Relaxed structures from a DFT study of a free-standing (111) film of 4 cation layers cut from brookite (Pbca) TiO2; indexed on a 9.2 × 5.4 × 5.1 Å cell, bare

They can include metastable forms, forms that only their symmetry keeps from distorting, and reference structures, such as a clean host or a free molecule. Many lattices were held, and may come from another functional. Learned potentials proposed many of the starting structures, and made any amorphous part.

A film (64 O and 32 Ti atoms), relaxed in r2SCAN+rVV10:
96
Lattice="7.4735 0 0 -3.5117 9.8966 0 0 0 28.4" pbc="T T F"
O 5.014 3.316 7.007
O 2.939 1.581 7.794
O 2.227 4.385 7.784
O 4.849 6.724 7.865
Ti -1.016 3.007 8.06
Ti 3.607 3.212 8.244
O -2.266 9.401 8.32
O -0.493 4.694 8.523
O 2.252 7.187 8.56
Ti 1.282 5.584 8.749
Ti 4.013 8.13 8.746
O 0.28 1.869 8.764
O -0.128 7.045 9.081
Ti 2.008 0.924 9.198
O 5.338 2.356 9.288
Ti -1.79 6.01 9.26
O 2.634 9.519 9.342
O 4.28 4.705 9.641
Ti 1.029 8.414 9.614
O 2.733 2.683 10.036
O -0.094 9.785 10.104
O 4.742 7.433 10.244
Ti 6.566 1.212 10.276
O 1.475 5.061 10.478
O 0.77 0.603 10.975
Ti 3.21 4.115 11.059
O -1.182 5.708 11.293
O 1.395 7.994 11.316
O -0.539 2.95 11.351
O 5.441 0.896 11.783
Ti 0.21 4.531 11.928
O 3.435 5.978 12.109
Ti -2.3 6.951 12.167
O 4.343 3.323 12.335
O -1.16 8.481 12.294
Ti 0.466 9.579 12.252
O 1.865 3.635 12.537
O 3.84 8.401 12.65
Ti -2.492 9.858 12.725
O 2.785 1.004 12.871
Ti 2.284 7.21 12.885
Ti 5.953 2.458 12.994
O 0.791 6.035 13.189
O -0.059 1.316 13.629
O -0.71 4.05 13.583
Ti 2.985 2.748 13.68
O 1.279 8.826 13.677
O -2.063 6.373 13.955
O 4.768 2.015 14.445
Ti -0.28 5.639 14.719
O -2.085 9.458 14.723
O 3.414 4.336 14.817
O 2.763 7.071 14.771
O 1.913 2.352 15.211
Ti 4.225 5.929 15.406
Ti 0.421 1.177 15.514
O -0.08 7.383 15.528
Ti 1.685 8.426 15.675
O 2.827 9.882 15.75
O 0.84 4.752 15.863
O -1.639 5.063 16.064
Ti -1.272 8.704 16.147
O 0.354 9.802 16.106
Ti 5.005 1.436 16.232
O -0.73 2.409 16.291
Ti 2.493 3.855 16.472
O 4.738 7.491 16.617
O 3.245 5.436 17.049
O 1.31 0.393 17.084
O 3.886 2.678 17.106
Ti -0.507 4.271 17.341
O 1.934 7.782 17.424
O 1.229 3.325 17.921
Ti 3.612 7.175 18.123
O 5.436 0.954 18.156
O -0.715 8.497 18.295
O -0.03 5.702 18.364
O 5.896 3.682 18.758
Ti -1.836 9.869 18.786
Ti 4.494 2.377 19.14
O 4.84 6.031 19.113
O 4.032 8.764 19.057
Ti 0.696 7.462 19.201
O 2.831 1.341 19.319
O 2.424 6.518 19.636
Ti 6.164 0.257 19.654
Ti 1.422 2.802 19.65
O 0.452 1.198 19.84
O 3.196 3.693 19.877
O 1.457 8.882 20.079
Ti -0.904 5.175 20.156
Ti 3.719 5.379 20.34
O 5.328 1.663 20.535
O 0.475 3.999 20.616
O -0.235 6.805 20.605
O 5.162 5.069 21.393

A film (64 O and 32 Ti atoms), relaxed in r2SCAN+rVV10:
96
Lattice="7.4735 0 0 -3.5117 9.8966 0 0 0 28.1" pbc="T T F"
O -0.089 2.277 6.989
O 3.794 9.358 7.421
O 4.814 3.512 7.582
Ti 0.85 0.957 7.82
O 2.626 1.593 8.334
Ti -1.061 3.068 8.321
O 4.887 6.789 8.316
O 2.192 4.4 8.366
Ti 3.512 3.203 8.819
Ti 3.953 8.279 8.895
O -0.515 4.711 8.99
O 2.265 7.19 9.155
O -2.088 9.485 9.225
Ti 1.219 5.58 9.313
O 0.239 1.833 9.405
O 5.264 2.211 9.647
O -0.128 7.073 9.682
Ti -1.848 6.076 9.767
O 2.68 9.491 10.018
O 4.27 4.696 10.198
Ti 1.122 8.36 10.238
Ti 2.086 0.957 10.33
O 2.766 2.69 10.649
Ti 6.381 1.302 10.787
O 4.729 7.401 10.762
O 0.03 9.822 10.813
O 1.456 5.042 11.031
O 0.784 0.681 11.642
Ti 3.25 4.237 11.694
O -0.608 2.953 11.873
O -1.172 5.697 11.854
O 1.402 7.962 11.951
O 5.419 0.917 12.403
Ti 0.183 4.502 12.467
Ti -2.313 7.002 12.552
O 3.42 5.971 12.67
O 4.335 3.359 12.923
O -1.161 8.489 12.863
Ti 0.485 9.574 12.902
O 1.855 3.624 13.09
O 3.828 8.406 13.22
Ti -2.51 9.828 13.374
O 2.795 1.002 13.479
Ti 2.274 7.218 13.517
Ti 5.921 2.45 13.603
O 0.809 6.027 13.757
O -0.7 4.041 14.134
O -0.089 1.306 14.215
Ti 2.955 2.762 14.275
O 1.298 8.802 14.311
O -2.069 6.378 14.503
O 4.756 2.029 15.041
Ti -0.297 5.669 15.25
O -2.097 9.461 15.298
O 3.389 4.359 15.39
O 2.777 7.08 15.397
O 1.871 2.371 15.774
Ti 4.271 5.919 15.91
Ti 0.414 1.173 16.078
O -0.067 7.388 16.129
O 0.834 4.776 16.402
Ti 1.735 8.371 16.371
O 2.823 9.858 16.381
O -1.645 5.026 16.579
Ti -1.247 8.725 16.732
O 0.359 9.782 16.706
Ti 4.951 1.422 16.873
O -0.754 2.421 16.855
Ti 2.474 3.927 17.087
O 4.829 7.451 17.2
O 1.289 0.439 17.616
O 3.819 2.674 17.67
O 3.294 5.438 17.679
Ti -0.541 4.127 17.784
O 1.959 7.67 18.117
O 1.203 3.389 18.491
O 5.402 0.991 18.719
Ti 3.87 7.096 18.744
O -0.062 5.773 18.829
O -0.803 8.582 18.818
O 5.789 3.771 19.176
Ti 1.524 0.112 19.366
Ti 0.544 7.635 19.588
O 3.991 8.807 19.589
O 2.788 1.344 19.844
Ti 4.32 2.527 19.774
O 4.76 6.163 19.938
Ti 6.096 0.348 20.229
Ti 1.42 2.97 20.289
O 0.375 1.266 20.393
Ti -0.979 5.363 20.353
O 3.102 3.691 20.518
O 1.54 8.768 20.577
O -0.271 6.871 21.043
O 5.229 1.714 21.111
O 0.224 4.067 21.054
